Relaxed structures from a DFT study of Si on Ti's site at the prismatic ⟨a⟩ edge dislocation in Ti (P63/mmc)

They can include metastable forms and reference structures, such as a clean host or a free molecule. Learned potentials proposed many of the starting structures, and made any amorphous part.

The defect in the dipole's cell (SiTi647), relaxed in PBEsol with the first 426 atoms held:
648
Lattice="39.0903 0 0 1.3669 30.2865 0 0 0 9.1859" pbc="T T T"
Ti 35.373 1.464 0.001
Ti 38.375 1.549 0.001
Ti 2.349 1.72 0.001
Ti 5.351 1.794 0.001
Ti 8.366 1.8 0.001
Ti 11.387 1.804 0.001
Ti 14.396 1.802 0.001
Ti 36.849 3.979 0.001
Ti 0.764 4.079 0.001
Ti 3.854 4.269 0.001
Ti 6.862 4.295 0.001
Ti 9.87 4.295 0.001
Ti 12.877 4.305 0.001
Ti 38.282 6.525 0.001
Ti 2.228 6.642 0.002
Ti 5.391 6.898 0.001
Ti 8.375 6.884 0.002
Ti 11.351 6.891 0.001
Ti 36.578 9 0.001
Ti 39.423 9.109 0.001
Ti 3.113 9.296 0.001
Ti 5.839 9.607 0.001
Ti 8.523 9.632 0
Ti 11.192 9.638 0.001
Ti 37.869 11.627 0.001
Ti 1.561 11.802 0.001
Ti 4.327 12.024 0.001
Ti 7.117 12.158 0
Ti 9.85 12.176 0
Ti 12.583 12.172 0
Ti 36.386 14.142 0.001
Ti 39.161 14.312 0.001
Ti 2.85 14.49 0
Ti 5.649 14.619 0
Ti 14.035 14.642 0
Ti 8.451 14.713 0
Ti 11.234 14.721 0
Ti 34.924 16.655 0.001
Ti 37.693 16.821 0.001
Ti 1.383 16.986 0.001
Ti 4.19 17.102 0
Ti 15.478 17.134 0
Ti 7.008 17.199 0
Ti 12.66 17.216 0
Ti 9.834 17.254 0
Ti 30.769 19.231 0.002
Ti 33.468 19.152 0.001
Ti 36.209 19.306 0.001
Ti 19.756 19.527 0.001
Ti 38.987 19.47 0.001
Ti 2.712 19.585 0
Ti 16.933 19.626 0.001
Ti 5.546 19.679 0
Ti 8.393 19.742 0
Ti 14.098 19.705 0
Ti 11.25 19.751 0
Ti 34.741 21.741 0.002
Ti 24.06 21.888 0.001
Ti 32.104 21.859 0
Ti 37.467 21.936 0.001
Ti 1.205 22.046 0.001
Ti 21.252 21.999 0.001
Ti 4.048 22.139 0
Ti 18.423 22.095 0.001
Ti 6.919 22.209 0
Ti 9.806 22.24 0
Ti 12.693 22.23 0
Ti 15.567 22.177 0
Ti 26.202 24.34 0.001
Ti 35.342 24.343 0.001
Ti 29.25 24.415 0.001
Ti 32.283 24.418 0.001
Ti 23.085 24.453 0.001
Ti 38.474 24.483 0.001
Ti 2.381 24.583 0.001
Ti 17.145 24.63 0.001
Ti 20.098 24.551 0.001
Ti 5.343 24.656 0.001
Ti 8.299 24.703 0.001
Ti 11.252 24.716 0.001
Ti 14.201 24.69 0
Ti 24.738 26.79 0.001
Ti 27.73 26.785 0.001
Ti 30.761 26.802 0.001
Ti 33.795 26.784 0.001
Ti 36.793 26.791 0.001
Ti 21.702 26.948 0.001
Ti 39.858 26.967 0.001
Ti 3.774 27.076 0.001
Ti 6.763 27.138 0.001
Ti 15.732 27.129 0.001
Ti 18.709 27.059 0.001
Ti 9.754 27.17 0.001
Ti 12.748 27.167 0.001
Ti 32.27 29.225 0.001
Ti 35.273 29.254 0.001
Ti 38.268 29.313 0.001
Ti 2.236 29.48 0.001
Ti 20.234 29.476 0.001
Ti 5.241 29.573 0.001
Ti 8.236 29.614 0.001
Ti 11.249 29.623 0.001
Ti 14.257 29.614 0.001
Ti 17.243 29.571 0.001
Ti 33.896 0.686 2.298
Ti 36.899 0.769 2.298
Ti 0.867 0.935 2.298
Ti 3.864 1.004 2.298
Ti 6.856 1.041 2.298
Ti 9.875 1.048 2.298
Ti 12.889 1.037 2.298
Ti 15.872 0.995 2.297
Ti 35.368 3.178 2.298
Ti 38.373 3.281 2.298
Ti 2.346 3.454 2.298
Ti 5.339 3.489 2.298
Ti 8.357 3.471 2.298
Ti 11.383 3.473 2.298
Ti 14.395 3.491 2.297
Ti 36.776 5.669 2.298
Ti 0.678 5.772 2.298
Ti 3.771 5.925 2.298
Ti 6.843 5.861 2.298
Ti 9.865 5.852 2.298
Ti 12.887 5.869 2.298
Ti 38.002 8.199 2.298
Ti 1.756 8.311 2.298
Ti 7.156 8.42 2.299
Ti 9.861 8.409 2.297
Ti 12.566 8.43 2.298
Ti 4.507 8.522 2.297
Ti 36.501 10.655 2.298
Ti 39.325 10.765 2.298
Ti 3.027 10.933 2.298
Ti 8.491 11.031 2.296
Ti 11.216 11.036 2.297
Ti 5.783 11.106 2.297
Ti 37.844 13.247 2.298
Ti 1.539 13.408 2.297
Ti 4.312 13.583 2.297
Ti 7.101 13.678 2.296
Ti 9.845 13.676 2.296
Ti 12.59 13.691 2.296
Ti 36.382 15.738 2.298
Ti 39.16 15.911 2.297
Ti 2.842 16.089 2.297
Ti 5.642 16.208 2.297
Ti 14.029 16.231 2.296
Ti 8.444 16.283 2.297
Ti 11.225 16.29 2.296
Ti 32.136 18.089 2.298
Ti 34.911 18.2 2.297
Ti 37.671 18.414 2.297
Ti 1.352 18.601 2.297
Ti 4.16 18.729 2.297
Ti 18.306 18.656 2.297
Ti 6.988 18.82 2.297
Ti 12.653 18.835 2.297
Ti 15.484 18.76 2.297
Ti 9.82 18.866 2.297
Ti 28.109 20.615 2.298
Ti 30.764 20.632 2.299
Ti 33.42 20.626 2.297
Ti 25.404 20.86 2.297
Ti 36.125 20.921 2.298
Ti 22.653 21.05 2.297
Ti 38.881 21.12 2.297
Ti 2.621 21.239 2.297
Ti 19.839 21.173 2.297
Ti 5.482 21.335 2.297
Ti 16.987 21.277 2.297
Ti 8.358 21.395 2.297
Ti 11.242 21.402 2.297
Ti 14.12 21.357 2.297
Ti 27.789 23.342 2.298
Ti 30.766 23.388 2.298
Ti 33.743 23.352 2.298
Ti 24.649 23.554 2.298
Ti 36.908 23.605 2.297
Ti 21.61 23.662 2.297
Ti 39.953 23.716 2.297
Ti 3.851 23.811 2.297
Ti 15.668 23.847 2.297
Ti 18.626 23.76 2.297
Ti 6.816 23.886 2.297
Ti 9.772 23.919 2.297
Ti 12.721 23.905 2.297
Ti 26.248 25.973 2.297
Ti 29.251 25.974 2.297
Ti 32.269 25.979 2.297
Ti 35.276 25.988 2.297
Ti 23.175 26.125 2.297
Ti 20.179 26.227 2.297
Ti 38.375 26.168 2.297
Ti 2.291 26.268 2.297
Ti 5.279 26.346 2.297
Ti 17.201 26.312 2.297
Ti 8.265 26.399 2.297
Ti 11.247 26.414 2.297
Ti 14.226 26.38 2.297
Ti 30.754 28.475 2.297
Ti 33.778 28.474 2.297
Ti 36.784 28.528 2.297
Ti 21.695 28.668 2.297
Ti 39.85 28.698 2.297
Ti 3.764 28.789 2.297
Ti 6.75 28.849 2.297
Ti 15.731 28.833 2.297
Ti 18.706 28.764 2.297
Ti 9.744 28.885 2.297
Ti 12.745 28.879 2.297
Ti 35.373 1.464 4.594
Ti 38.375 1.549 4.594
Ti 2.349 1.72 4.594
Ti 5.351 1.794 4.594
Ti 8.366 1.8 4.594
Ti 11.387 1.803 4.594
Ti 14.396 1.802 4.594
Ti 36.849 3.979 4.594
Ti 0.764 4.079 4.594
Ti 3.854 4.269 4.594
Ti 6.862 4.295 4.594
Ti 9.87 4.295 4.594
Ti 12.877 4.305 4.594
Ti 38.282 6.525 4.594
Ti 2.228 6.642 4.595
Ti 5.39 6.898 4.594
Ti 8.375 6.884 4.595
Ti 11.351 6.89 4.594
Ti 36.578 9 4.594
Ti 39.423 9.109 4.594
Ti 3.113 9.296 4.594
Ti 5.839 9.607 4.594
Ti 8.523 9.632 4.593
Ti 11.192 9.638 4.594
Ti 37.869 11.626 4.594
Ti 1.561 11.802 4.594
Ti 4.327 12.024 4.593
Ti 7.117 12.158 4.593
Ti 9.85 12.176 4.593
Ti 12.583 12.172 4.593
Ti 36.386 14.142 4.594
Ti 39.161 14.313 4.594
Ti 2.85 14.49 4.593
Ti 5.649 14.619 4.593
Ti 14.035 14.642 4.593
Ti 8.451 14.714 4.593
Ti 11.234 14.721 4.593
Ti 34.924 16.655 4.594
Ti 37.693 16.821 4.594
Ti 1.383 16.986 4.594
Ti 4.19 17.102 4.593
Ti 15.478 17.134 4.593
Ti 7.008 17.199 4.593
Ti 12.66 17.216 4.593
Ti 9.834 17.254 4.593
Ti 30.769 19.231 4.595
Ti 33.469 19.152 4.594
Ti 36.209 19.306 4.594
Ti 19.756 19.527 4.594
Ti 38.987 19.47 4.594
Ti 2.712 19.585 4.593
Ti 16.933 19.626 4.593
Ti 5.546 19.679 4.593
Ti 8.393 19.742 4.593
Ti 14.098 19.705 4.593
Ti 11.25 19.751 4.593
Ti 26.777 21.735 4.591
Ti 34.741 21.741 4.595
Ti 24.06 21.888 4.594
Ti 29.419 21.854 4.593
Ti 32.104 21.858 4.592
Ti 37.467 21.935 4.594
Ti 1.205 22.046 4.594
Ti 21.252 21.999 4.594
Ti 4.048 22.139 4.593
Ti 18.423 22.095 4.593
Ti 6.919 22.209 4.593
Ti 9.806 22.24 4.593
Ti 12.693 22.23 4.593
Ti 15.567 22.177 4.593
Ti 26.202 24.34 4.594
Ti 35.342 24.343 4.594
Ti 29.249 24.415 4.594
Ti 32.283 24.418 4.594
Ti 23.085 24.453 4.594
Ti 38.474 24.483 4.594
Ti 2.381 24.582 4.593
Ti 17.145 24.63 4.593
Ti 20.098 24.551 4.594
Ti 5.343 24.656 4.594
Ti 8.299 24.703 4.593
Ti 11.252 24.716 4.593
Ti 14.201 24.69 4.593
Ti 24.738 26.79 4.594
Ti 27.73 26.785 4.594
Ti 30.761 26.802 4.594
Ti 33.795 26.784 4.594
Ti 36.793 26.791 4.594
Ti 21.702 26.948 4.594
Ti 39.858 26.967 4.594
Ti 3.774 27.076 4.594
Ti 6.763 27.138 4.594
Ti 15.732 27.129 4.594
Ti 18.709 27.059 4.594
Ti 9.754 27.17 4.594
Ti 12.748 27.167 4.594
Ti 32.27 29.225 4.594
Ti 35.273 29.254 4.594
Ti 38.268 29.313 4.594
Ti 2.236 29.48 4.594
Ti 20.234 29.476 4.594
Ti 5.241 29.573 4.594
Ti 8.236 29.614 4.594
Ti 11.249 29.623 4.594
Ti 14.257 29.615 4.594
Ti 17.243 29.571 4.594
Ti 33.896 0.685 6.891
Ti 36.899 0.769 6.89
Ti 0.867 0.935 6.891
Ti 3.864 1.004 6.89
Ti 6.856 1.041 6.891
Ti 9.875 1.048 6.891
Ti 12.889 1.037 6.89
Ti 15.872 0.995 6.89
Ti 35.368 3.178 6.891
Ti 38.373 3.281 6.891
Ti 2.346 3.454 6.891
Ti 5.339 3.489 6.891
Ti 8.357 3.471 6.891
Ti 11.383 3.473 6.891
Ti 14.395 3.491 6.89
Ti 36.776 5.669 6.891
Ti 0.678 5.773 6.891
Ti 3.771 5.925 6.891
Ti 6.843 5.861 6.89
Ti 9.865 5.852 6.891
Ti 12.887 5.869 6.891
Ti 38.002 8.199 6.891
Ti 1.756 8.311 6.891
Ti 7.156 8.42 6.893
Ti 9.861 8.409 6.89
Ti 12.566 8.43 6.89
Ti 4.507 8.522 6.89
Ti 36.501 10.655 6.891
Ti 39.325 10.765 6.891
Ti 3.027 10.933 6.891
Ti 8.491 11.031 6.889
Ti 11.216 11.037 6.89
Ti 5.783 11.106 6.89
Ti 37.844 13.247 6.891
Ti 1.539 13.408 6.89
Ti 4.312 13.583 6.89
Ti 7.101 13.678 6.889
Ti 9.845 13.676 6.89
Ti 12.59 13.691 6.889
Ti 36.382 15.738 6.891
Ti 39.16 15.911 6.89
Ti 2.842 16.089 6.89
Ti 5.642 16.209 6.89
Ti 14.029 16.231 6.89
Ti 8.444 16.283 6.89
Ti 11.226 16.29 6.89
Ti 32.136 18.089 6.891
Ti 34.912 18.2 6.89
Ti 37.67 18.414 6.89
Ti 1.352 18.601 6.89
Ti 4.16 18.729 6.89
Ti 18.306 18.656 6.89
Ti 6.988 18.82 6.89
Ti 12.653 18.835 6.89
Ti 15.484 18.76 6.89
Ti 9.82 18.866 6.89
Ti 28.108 20.614 6.891
Ti 30.764 20.632 6.891
Ti 33.42 20.626 6.89
Ti 25.404 20.861 6.89
Ti 36.125 20.92 6.891
Ti 22.653 21.05 6.89
Ti 38.881 21.12 6.891
Ti 2.621 21.239 6.89
Ti 19.839 21.173 6.89
Ti 5.482 21.335 6.89
Ti 16.987 21.277 6.89
Ti 8.358 21.395 6.89
Ti 11.242 21.402 6.89
Ti 14.12 21.357 6.89
Ti 27.79 23.342 6.891
Ti 30.766 23.387 6.891
Ti 33.743 23.352 6.891
Ti 24.649 23.554 6.891
Ti 36.907 23.605 6.89
Ti 21.61 23.662 6.89
Ti 39.953 23.716 6.89
Ti 3.851 23.811 6.89
Ti 15.668 23.847 6.89
Ti 18.626 23.76 6.89
Ti 6.816 23.886 6.89
Ti 9.772 23.919 6.89
Ti 12.721 23.905 6.89
Ti 26.248 25.973 6.89
Ti 29.251 25.974 6.89
Ti 32.269 25.979 6.89
Ti 35.276 25.987 6.89
Ti 23.175 26.124 6.89
Ti 20.179 26.227 6.89
Ti 38.375 26.168 6.89
Ti 2.291 26.268 6.89
Ti 5.279 26.346 6.89
Ti 17.201 26.312 6.89
Ti 8.265 26.399 6.89
Ti 11.247 26.414 6.89
Ti 14.226 26.38 6.89
Ti 30.754 28.475 6.89
Ti 33.778 28.474 6.89
Ti 36.784 28.528 6.89
Ti 21.695 28.668 6.89
Ti 39.85 28.698 6.89
Ti 3.764 28.789 6.89
Ti 6.75 28.849 6.89
Ti 15.731 28.832 6.89
Ti 18.706 28.764 6.89
Ti 9.744 28.885 6.89
Ti 12.745 28.879 6.89
Ti 26.777 21.735 9.185
Ti 29.419 21.854 9.185
Ti 26.385 1.417 0.001
Ti 29.377 1.4 0.001
Ti 32.384 1.413 0.001
Ti 23.416 1.479 0.001
Ti 20.432 1.583 0.001
Ti 17.389 1.732 0.001
Ti 24.911 3.938 0.002
Ti 27.881 3.89 0.001
Ti 30.863 3.872 0.001
Ti 33.856 3.912 0.002
Ti 21.947 4.024 0.001
Ti 18.957 4.116 0.001
Ti 15.885 4.29 0.001
Ti 26.36 6.443 0.001
Ti 29.351 6.38 0.001
Ti 32.326 6.38 0.001
Ti 35.299 6.435 0.001
Ti 23.541 6.519 0.001
Ti 20.538 6.589 0.001
Ti 17.489 6.689 0.001
Ti 14.341 6.914 0.001
Si 25.071 8.946 0.001
Ti 27.864 8.928 0.002
Ti 30.807 8.882 0.001
Ti 33.695 8.911 0.001
Ti 22.293 9.098 0.001
Ti 19.406 9.178 0.001
Ti 16.622 9.344 0.001
Ti 13.881 9.622 0.001
Ti 26.547 11.392 0.001
Ti 29.378 11.417 0.001
Ti 32.224 11.434 0.001
Ti 23.747 11.487 0.002
Ti 35.056 11.505 0.001
Ti 20.942 11.706 0.001
Ti 18.146 11.869 0.001
Ti 15.372 12.054 0
Ti 27.987 13.997 0.001
Ti 30.791 13.963 0.001
Ti 33.585 14.031 0.001
Ti 25.191 14.067 0.001
Ti 22.406 14.226 0.001
Ti 19.62 14.379 0.001
Ti 16.836 14.531 0.001
Ti 26.634 16.619 0.001
Ti 29.404 16.551 0.002
Ti 32.141 16.574 0.002
Ti 23.857 16.755 0.001
Ti 21.087 16.893 0.001
Ti 18.29 17.034 0
Ti 28.066 19.145 0.002
Ti 25.329 19.259 0.001
Ti 22.558 19.405 0.001
Ti 29.247 29.227 0.001
Ti 23.261 29.321 0.001
Ti 26.247 29.258 0.001
Ti 25.109 10.534 2.246
Ti 24.876 0.679 2.302
Ti 27.874 0.651 2.296
Ti 30.888 0.661 2.297
Ti 21.883 0.761 2.295
Ti 18.858 0.924 2.296
Ti 26.387 3.115 2.296
Ti 29.368 3.118 2.301
Ti 32.369 3.13 2.297
Ti 23.4 3.172 2.298
Ti 20.421 3.302 2.301
Ti 17.383 3.456 2.296
Ti 24.944 5.577 2.33
Ti 27.874 5.592 2.289
Ti 30.841 5.574 2.292
Ti 33.806 5.607 2.298
Ti 22.024 5.709 2.292
Ti 19.033 5.799 2.29
Ti 15.958 5.939 2.298
Ti 26.443 8.104 2.257
Ti 29.348 8.053 2.289
Ti 32.251 8.057 2.301
Ti 35.142 8.111 2.297
Ti 23.688 8.165 2.254
Ti 20.82 8.25 2.288
Ti 17.981 8.351 2.299
Ti 15.223 8.542 2.296
Ti 30.819 10.542 2.297
Ti 27.99 10.57 2.331
Ti 33.665 10.572 2.296
Ti 22.247 10.736 2.332
Ti 19.46 10.832 2.293
Ti 16.681 10.976 2.295
Ti 13.924 11.122 2.296
Ti 29.383 13.048 2.297
Ti 26.543 13.07 2.286
Ti 32.215 13.053 2.302
Ti 35.034 13.135 2.297
Ti 23.747 13.17 2.285
Ti 20.934 13.335 2.296
Ti 18.155 13.47 2.301
Ti 15.38 13.615 2.296
Ti 30.784 15.543 2.296
Ti 27.971 15.579 2.3
Ti 33.585 15.617 2.297
Ti 25.183 15.683 2.289
Ti 22.405 15.827 2.302
Ti 19.618 15.994 2.295
Ti 16.834 16.133 2.296
Ti 29.406 18.076 2.297
Ti 26.637 18.16 2.297
Ti 23.876 18.341 2.298
Ti 21.104 18.512 2.297
Ti 24.735 28.513 2.297
Ti 27.735 28.468 2.297
Ti 26.398 1.416 4.594
Ti 29.379 1.395 4.594
Ti 32.383 1.413 4.594
Ti 23.403 1.476 4.594
Ti 20.431 1.577 4.594
Ti 17.39 1.732 4.594
Ti 24.914 3.906 4.594
Ti 27.873 3.898 4.594
Ti 30.873 3.874 4.595
Ti 33.861 3.909 4.594
Ti 21.954 4.032 4.594
Ti 18.946 4.122 4.594
Ti 15.88 4.288 4.594
Ti 26.434 6.428 4.594
Ti 29.376 6.364 4.594
Ti 32.329 6.372 4.594
Ti 35.299 6.436 4.594
Ti 23.472 6.501 4.594
Ti 20.506 6.579 4.594
Ti 17.49 6.683 4.594
Ti 14.339 6.916 4.594
Ti 27.919 8.878 4.594
Ti 30.798 8.881 4.594
Ti 33.701 8.914 4.594
Ti 22.235 9.04 4.594
Ti 25.068 8.963 4.594
Ti 19.41 9.185 4.594
Ti 16.615 9.343 4.594
Ti 13.88 9.623 4.593
Ti 29.407 11.434 4.594
Ti 32.233 11.425 4.594
Ti 26.531 11.474 4.595
Ti 35.056 11.507 4.594
Ti 23.756 11.575 4.594
Ti 20.906 11.722 4.594
Ti 18.136 11.861 4.594
Ti 15.372 12.055 4.593
Ti 27.982 13.985 4.594
Ti 30.788 13.976 4.594
Ti 33.59 14.035 4.594
Ti 25.192 14.104 4.594
Ti 22.414 14.205 4.594
Ti 19.625 14.39 4.594
Ti 16.833 14.534 4.593
Ti 26.629 16.625 4.594
Ti 29.407 16.556 4.595
Ti 32.142 16.573 4.595
Ti 23.864 16.756 4.594
Ti 21.083 16.895 4.594
Ti 18.29 17.033 4.593
Ti 28.066 19.145 4.595
Ti 25.33 19.262 4.594
Ti 22.558 19.403 4.594
Ti 29.246 29.227 4.594
Ti 23.263 29.321 4.594
Ti 26.247 29.252 4.594
Ti 24.876 0.679 6.886
Ti 27.874 0.651 6.893
Ti 30.888 0.661 6.891
Ti 21.883 0.761 6.893
Ti 18.858 0.924 6.891
Ti 26.387 3.115 6.893
Ti 29.368 3.117 6.888
Ti 32.369 3.13 6.892
Ti 23.4 3.172 6.891
Ti 20.421 3.302 6.887
Ti 17.383 3.456 6.891
Ti 24.944 5.576 6.859
Ti 27.874 5.592 6.899
Ti 30.841 5.574 6.897
Ti 33.805 5.607 6.891
Ti 22.023 5.709 6.896
Ti 19.033 5.799 6.897
Ti 15.958 5.939 6.89
Ti 26.444 8.104 6.932
Ti 29.348 8.053 6.899
Ti 32.251 8.057 6.888
Ti 35.142 8.111 6.892
Ti 20.82 8.25 6.9
Ti 23.689 8.165 6.936
Ti 17.981 8.351 6.888
Ti 15.223 8.542 6.892
Ti 25.107 10.533 6.941
Ti 30.819 10.542 6.891
Ti 27.99 10.569 6.857
Ti 33.665 10.572 6.893
Ti 22.247 10.736 6.855
Ti 19.46 10.832 6.893
Ti 16.681 10.976 6.892
Ti 13.924 11.122 6.89
Ti 29.382 13.048 6.892
Ti 26.543 13.071 6.902
Ti 32.215 13.053 6.887
Ti 35.034 13.135 6.891
Ti 23.748 13.168 6.903
Ti 20.934 13.335 6.891
Ti 18.155 13.471 6.886
Ti 15.38 13.614 6.89
Ti 30.784 15.543 6.893
Ti 27.972 15.578 6.888
Ti 33.585 15.618 6.892
Ti 25.183 15.683 6.898
Ti 22.405 15.827 6.886
Ti 19.618 15.994 6.893
Ti 16.834 16.133 6.89
Ti 29.405 18.076 6.892
Ti 26.637 18.16 6.891
Ti 23.876 18.341 6.89
Ti 21.104 18.512 6.891
Ti 24.734 28.513 6.891
Ti 27.735 28.468 6.891

The defect in the perfect supercell (SiTi255), relaxed in PBEsol with the first 38 atoms held:
256
Lattice="23.2114 0 0 11.6057 20.1017 0 0 0 9.1859" pbc="T T T"
Ti 11.606 1.675 0
Ti 11.606 6.701 0
Ti 10.155 9.213 0
Ti 13.056 9.213 0
Ti 17.409 11.726 0
Ti 29.014 11.726 0
Ti 21.761 14.239 0
Ti 24.662 14.239 0
Ti 23.212 16.751 0
Ti 11.606 3.35 2.297
Ti 11.606 8.376 2.297
Ti 7.254 10.888 2.297
Ti 15.958 10.888 2.297
Ti 20.31 13.401 2.297
Ti 23.212 13.401 2.297
Ti 26.113 13.401 2.297
Ti 21.761 15.914 2.297
Ti 24.662 15.914 2.297
Ti 23.212 18.427 2.297
Ti 11.606 1.675 4.593
Ti 11.606 6.701 4.593
Ti 10.155 9.213 4.593
Ti 13.056 9.213 4.593
Ti 17.409 11.726 4.593
Ti 29.014 11.726 4.593
Ti 21.761 14.239 4.593
Ti 24.662 14.239 4.593
Ti 23.212 16.751 4.593
Ti 11.606 3.35 6.889
Ti 11.606 8.376 6.889
Ti 7.254 10.888 6.889
Ti 15.958 10.888 6.889
Ti 20.31 13.401 6.889
Ti 23.212 13.401 6.889
Ti 26.113 13.401 6.889
Ti 21.761 15.914 6.889
Ti 24.662 15.914 6.889
Ti 23.212 18.427 6.889
Ti 2.825 1.704 0.001
Ti 5.786 1.68 0
Ti 8.691 1.673 0
Ti 14.523 1.675 0
Ti 17.428 1.68 -0.001
Ti 21.777 4.105 0
Ti 24.649 4.103 0.001
Ti 4.347 4.185 0
Ti 7.253 4.191 0
Ti 10.157 4.185 0
Ti 13.057 4.186 0
Ti 15.961 4.193 0
Ti 18.867 4.184 0
Ti 5.806 6.698 0
Ti 8.704 6.7 0
Ti 14.509 6.7 0
Ti 17.408 6.698 0
Ti 20.316 6.683 0.001
Ti 23.213 6.671 0
Ti 26.109 6.683 0
Ti 7.252 9.216 0
Ti 15.96 9.216 0
Ti 18.869 9.203 0
Ti 21.763 9.201 0
Ti 24.662 9.202 0
Ti 27.555 9.202 0
Ti 8.703 11.727 0
Ti 11.607 11.727 0
Ti 14.511 11.726 0
Ti 20.312 11.724 0
Ti 23.212 11.722 0
Ti 26.112 11.725 0
Ti 10.161 14.239 0
Ti 13.054 14.238 0
Ti 18.859 14.241 0
Ti 27.566 14.242 0
Ti 15.953 14.252 0
Ti 30.472 14.252 0
Ti 11.607 16.76 0
Ti 14.495 16.765 0.001
Ti 17.4 16.759 0
Ti 20.307 16.753 0
Ti 26.118 16.754 0
Ti 29.026 16.759 0
Ti 12.992 19.319 0
Ti 15.933 19.279 0
Ti 18.849 19.269 0
Ti 21.759 19.264 0
Ti 24.667 19.264 0
Ti 27.576 19.27 0
Ti 30.492 19.28 -0.001
Ti 4.321 0.846 2.288
Ti 7.238 0.837 2.298
Ti 10.149 0.837 2.296
Ti 13.06 0.838 2.296
Ti 15.972 0.837 2.299
Ti 18.89 0.848 2.287
Ti 1.393 0.87 2.257
Ti 21.816 0.868 2.257
Ti 23.21 3.283 2.258
Ti 2.94 3.372 2.323
Ti 5.816 3.356 2.296
Ti 8.707 3.351 2.295
Ti 14.503 3.352 2.294
Ti 17.394 3.356 2.296
Ti 20.27 3.374 2.324
Ti 21.767 5.831 2.288
Ti 24.654 5.83 2.287
Ti 4.364 5.872 2.296
Ti 7.257 5.865 2.3
Ti 10.155 5.863 2.296
Ti 13.055 5.862 2.296
Ti 15.953 5.866 2.3
Ti 18.846 5.871 2.297
Ti 5.805 8.378 2.295
Ti 8.704 8.375 2.296
Ti 14.506 8.376 2.296
Ti 17.405 8.378 2.294
Ti 20.316 8.362 2.299
Ti 23.21 8.361 2.291
Ti 26.104 8.361 2.298
Ti 10.154 10.887 2.296
Ti 13.056 10.887 2.296
Ti 18.861 10.884 2.296
Ti 21.761 10.88 2.296
Ti 24.66 10.88 2.296
Ti 27.56 10.883 2.296
Ti 8.703 13.397 2.294
Ti 11.605 13.395 2.3
Ti 14.508 13.397 2.294
Ti 17.406 13.404 2.296
Ti 29.016 13.404 2.296
Ti 10.153 15.898 2.296
Ti 13.057 15.897 2.297
Ti 15.949 15.926 2.299
Ti 18.852 15.918 2.296
Ti 27.569 15.918 2.296
Ti 30.472 15.925 2.298
Ti 11.606 18.38 2.323
Ti 14.483 18.448 2.288
Ti 17.395 18.433 2.292
Ti 20.302 18.429 2.296
Ti 26.12 18.429 2.296
Ti 29.027 18.434 2.291
Ti 31.939 18.447 2.286
Ti 2.881 1.66 4.594
Ti 5.777 1.677 4.593
Ti 8.695 1.676 4.593
Ti 14.518 1.677 4.593
Ti 17.436 1.678 4.592
Ti 20.333 1.661 4.592
Ti 23.212 1.675 4.593
Ti 4.375 4.201 4.592
Ti 7.261 4.185 4.593
Ti 10.157 4.186 4.593
Ti 13.057 4.187 4.593
Ti 15.953 4.186 4.593
Ti 18.839 4.201 4.593
Ti 21.786 4.178 4.593
Ti 24.639 4.177 4.595
Ti 5.805 6.708 4.593
Ti 8.708 6.703 4.593
Ti 14.504 6.703 4.593
Ti 17.409 6.709 4.593
Ti 20.323 6.677 4.593
Ti 23.213 6.696 4.593
Ti 26.102 6.676 4.593
Ti 7.253 9.215 4.593
Ti 15.96 9.214 4.593
Ti 18.864 9.206 4.593
Ti 21.766 9.21 4.593
Ti 24.658 9.211 4.593
Ti 27.56 9.205 4.593
Ti 8.704 11.727 4.593
Ti 11.607 11.722 4.593
Ti 14.51 11.727 4.593
Ti 20.312 11.724 4.593
Ti 23.212 11.727 4.593
Ti 26.113 11.724 4.593
Ti 10.151 14.235 4.593
Ti 13.064 14.234 4.593
Ti 15.953 14.247 4.593
Ti 18.859 14.241 4.593
Ti 27.566 14.242 4.593
Ti 30.472 14.247 4.593
Ti 11.607 16.726 4.593
Ti 14.493 16.774 4.593
Ti 17.409 16.757 4.593
Ti 20.311 16.752 4.593
Ti 26.113 16.752 4.593
Ti 29.016 16.759 4.593
Ti 31.932 16.774 4.592
Ti 13.06 19.291 4.593
Ti 15.954 19.267 4.594
Ti 18.855 19.262 4.593
Ti 21.759 19.264 4.593
Ti 24.667 19.265 4.593
Ti 27.571 19.262 4.593
Ti 30.471 19.268 4.591
Ti 33.366 19.29 4.592
Ti 4.32 0.846 6.898
Ti 7.238 0.837 6.887
Ti 10.15 0.837 6.89
Ti 13.06 0.838 6.89
Ti 15.971 0.838 6.887
Ti 18.889 0.847 6.898
Ti 1.395 0.871 6.927
Ti 21.818 0.869 6.927
Ti 23.209 3.284 6.926
Ti 2.941 3.373 6.861
Ti 5.816 3.356 6.889
Ti 8.707 3.351 6.892
Ti 14.503 3.351 6.891
Ti 17.394 3.356 6.89
Ti 20.27 3.373 6.863
Ti 21.767 5.832 6.899
Ti 24.654 5.83 6.898
Ti 4.364 5.871 6.889
Ti 7.257 5.864 6.886
Ti 10.155 5.862 6.89
Ti 13.055 5.863 6.89
Ti 15.952 5.866 6.886
Ti 18.845 5.871 6.89
Ti 5.805 8.378 6.892
Ti 8.704 8.375 6.89
Ti 14.506 8.376 6.89
Ti 17.405 8.378 6.892
Ti 20.316 8.362 6.888
Ti 23.211 8.361 6.894
Ti 26.104 8.362 6.887
Ti 10.154 10.887 6.89
Ti 13.056 10.887 6.89
Ti 18.861 10.884 6.89
Ti 21.761 10.88 6.89
Ti 24.66 10.88 6.89
Ti 27.561 10.883 6.89
Ti 8.703 13.397 6.891
Ti 11.605 13.395 6.886
Ti 14.508 13.396 6.892
Ti 17.406 13.405 6.89
Ti 29.016 13.404 6.89
Ti 10.153 15.898 6.889
Ti 13.057 15.897 6.889
Ti 15.949 15.926 6.888
Ti 18.852 15.918 6.89
Ti 27.569 15.919 6.89
Ti 30.472 15.925 6.887
Ti 11.605 18.38 6.862
Ti 14.482 18.447 6.899
Ti 17.395 18.433 6.894
Ti 20.302 18.429 6.89
Ti 26.12 18.429 6.89
Ti 29.027 18.434 6.894
Ti 31.939 18.448 6.897
Ti 20.392 1.706 9.184
Si 23.213 1.675 9.185
Ti 31.93 16.765 9.185
Ti 33.433 19.318 9.184
